Relaxed surfaces of NaLuO2 (R-3m)

Miller indices refer to the conventional cell with roughly a = 3.3 Å, c = 16.5 Å. A slab's termination, or an adsorbate's site, needn't be the most stable one. Unless it was free, the lattice is the bulk crystal's, which may come from another functional.

A (10-14) slab (7 Lu, 7 Na and 14 O atoms), relaxed in r2SCAN+rVV10:
28
Lattice="3.3065 0 0 0 6.6493 0 0 0 29.5401" pbc="T T F"
Na 1.653 1.774 7.67
O 0 3.595 7.689
Lu 1.653 4.978 7.825
O 0 6.526 7.857
Lu 0 0.079 10.048
O 1.653 5.196 9.951
Na 0 3.359 10.097
O 1.653 1.546 10.203
O 0 0.182 12.297
Lu 1.653 1.674 12.43
Na 1.653 5.01 12.416
O 0 3.174 12.544
O 1.653 1.827 14.655
Na 0 0 14.77
Lu 0 3.325 14.77
O 1.653 4.822 14.885
O 0 3.475 16.997
Na 1.653 1.639 17.124
Lu 1.653 4.975 17.11
O 0 6.467 17.243
O 1.653 5.104 19.337
Na 0 3.29 19.443
Lu 0 6.57 19.492
O 1.653 1.453 19.589
O 0 0.123 21.683
Lu 1.653 1.671 21.715
O 0 3.054 21.851
Na 1.653 4.876 21.87

A (0001) slab (6 Lu, 6 Na and 12 O atoms), relaxed in r2SCAN+rVV10:
24
Lattice="3.3065 0 0 0 5.7271 0 0 0 31.5714" pbc="T T F"
Na 0 0.096 7.918
O 1.653 4.851 9.122
O 0 1.845 9.264
Lu 0 3.789 10.247
Lu 1.653 0.965 10.431
O 1.653 2.905 11.469
O 0 5.681 11.523
Na 1.653 4.746 13.045
Na 0 1.931 13.08
O 1.653 0.958 14.626
O 0 3.816 14.63
Lu 0 0 15.786
Lu 1.653 2.864 15.786
O 0 1.911 16.941
O 1.653 4.769 16.945
Na 1.653 0.981 18.526
Na 0 3.796 18.491
O 0 0.046 20.049
O 1.653 2.822 20.102
Lu 1.653 4.762 21.141
Lu 0 1.938 21.324
O 0 3.883 22.308
O 1.653 0.876 22.45
Na 0 5.631 23.654

A (10-17) slab (14 Lu, 14 Na and 28 O atoms), relaxed in r2SCAN+rVV10:
56
Lattice="6.6131 0 0 -1.6533 8.6185 0 0 0 27.9011" pbc="T T F"
Na 4.96 8.269 7.611
O -0.069 6.79 8.249
O 3.378 6.789 8.251
Lu 1.654 5.399 8.596
Lu 4.962 5.3 8.716
O 0.032 3.959 8.893
O 3.277 3.972 8.911
Na 1.682 2.338 9.447
Na 4.919 2.295 9.45
O -0.003 0.515 9.94
O 3.31 0.529 10.07
Lu 0.017 7.687 10.257
Lu 3.292 7.679 10.264
O 1.651 6.183 10.585
O 4.964 6.173 10.659
Na 0.027 4.45 11.279
Na 3.28 4.451 11.283
O 4.961 2.716 11.849
O 1.652 2.715 11.866
Lu 0 1.244 12.122
Lu 3.306 1.236 12.151
O -0.011 8.387 12.402
O 3.318 8.385 12.407
Na 1.646 6.671 13.034
Na 4.967 6.675 13.023
O 3.299 4.932 13.644
O 0.007 4.942 13.674
Lu 4.96 3.469 13.938
Lu 1.653 3.453 13.963
O -0.007 1.98 14.227
O 3.314 1.989 14.257
Na 1.646 0.246 14.878
Na 4.967 0.25 14.868
O 1.642 7.155 15.494
O 4.971 7.153 15.5
Lu 3.307 5.686 15.75
Lu 0 5.677 15.779
O 4.961 4.207 16.035
O 1.652 4.206 16.052
Na -0.027 2.472 16.622
Na 3.333 2.471 16.618
O 1.649 0.748 17.242
O 4.962 0.739 17.316
Lu 1.668 7.861 17.637
Lu 4.943 7.853 17.645
O 3.303 6.392 17.832
O 0.003 6.407 17.961
Na 1.694 4.627 18.451
Na 4.931 4.583 18.454
O 3.337 2.949 18.99
O -0.032 2.963 19.008
Lu 1.651 1.622 19.185
Lu 4.959 1.523 19.305
O 3.236 0.133 19.65
O 0.069 0.131 19.652
Na 0 7.271 20.29

A (10-11) slab (12 Lu, 12 Na and 24 O atoms), relaxed in r2SCAN+rVV10:
48
Lattice="5.7688 0 0 1.8952 6.3357 0 0 0 32.1631" pbc="T T F"
Na 2.189 6.284 7.799
O 2.186 1 8.367
O 3.118 4.322 8.405
Lu 3.635 2.381 9.06
Lu 4.744 5.465 9.131
O 4.648 0.367 9.722
O 5.504 3.489 9.82
Na 0.899 1.492 10.369
Na 1.848 4.595 10.41
O 3.027 2.533 11.107
O 4.026 5.71 11.125
Lu 3.87 0.579 11.837
Lu 4.79 3.733 11.857
O 5.56 1.786 12.601
O 6.51 4.957 12.587
Na 1.897 2.876 13.255
Na 2.858 6.056 13.251
O 3.067 0.81 13.911
O 4.001 3.978 13.941
Lu 4.778 2.021 14.677
Lu 5.73 5.19 14.668
O 5.556 0.063 15.416
O 6.506 3.232 15.409
Na 1.894 1.157 16.083
Na 2.844 4.328 16.08
O 4.951 5.423 16.747
O 4.001 2.253 16.754
Lu 4.777 0.295 17.495
Lu 5.729 3.464 17.487
O 0.737 1.507 18.222
O 1.671 4.675 18.252
Na 2.841 2.61 18.908
Na 3.776 5.765 18.912
O 3.997 0.529 19.577
O 4.946 3.699 19.563
Lu 5.717 1.752 20.306
Lu 6.636 4.907 20.326
O 2.608 6.111 21.038
O 1.711 2.953 21.056
Na 2.89 0.89 21.753
Na 3.839 3.993 21.794
O 5.003 1.996 22.343
O 5.859 5.118 22.441
Lu 5.763 0.021 23.032
Lu 1.103 3.104 23.103
O 1.621 1.163 23.759
O 2.552 4.486 23.796
Na 4.444 5.537 24.364

A (2 1 -3 10) slab (12 Lu, 12 Na and 24 O atoms), relaxed in r2SCAN+rVV10:
48
Lattice="6.6493 0 0 -1.6443 8.5924 0 0 0 25.8414" pbc="T T F"
O 3.331 0.965 7.66
Lu 1.885 2.39 8.032
Na 5.018 2.491 7.995
O 0.261 3.821 8.27
O 3.204 3.885 8.567
Na 5.028 5.498 8.83
Lu 1.572 5.42 8.987
O 0.213 7.006 9.313
O 3.181 6.914 9.422
Lu 1.725 8.575 9.532
Na -1.558 8.466 9.825
O 1.823 1.66 10.002
O 4.856 1.584 10.319
Na 0.007 3.156 10.681
Lu 3.373 3.187 10.718
O 1.807 4.795 11.01
O 4.819 4.739 11.244
Na 0.012 6.398 11.602
Lu 3.318 6.384 11.561
O 1.845 8 11.878
O 4.828 7.919 12.131
Na 1.665 0.925 12.428
Lu 4.949 0.93 12.435
O 3.461 2.57 12.808
O -0.173 2.513 13.034
Na 1.623 4.158 13.413
Lu 4.989 4.153 13.407
O 3.465 5.756 13.711
O -0.201 5.675 13.963
Na 1.633 7.277 14.239
Lu 4.975 7.291 14.28
O 5.119 0.344 14.597
O 1.481 0.288 14.831
Lu -0.085 1.895 15.124
Na 3.281 1.927 15.161
O 5.082 3.499 15.522
O 1.466 3.423 15.839
Na 3.203 5.21 16.016
Lu -0.08 5.1 16.309
O 5.112 6.761 16.419
O 1.431 6.669 16.528
Lu 0.072 8.255 16.854
Na 3.265 8.177 17.011
O 0.084 1.197 17.275
O 3.027 1.262 17.572
Na 4.92 2.592 17.846
Lu 1.404 2.693 17.81
O -0.042 4.117 18.182
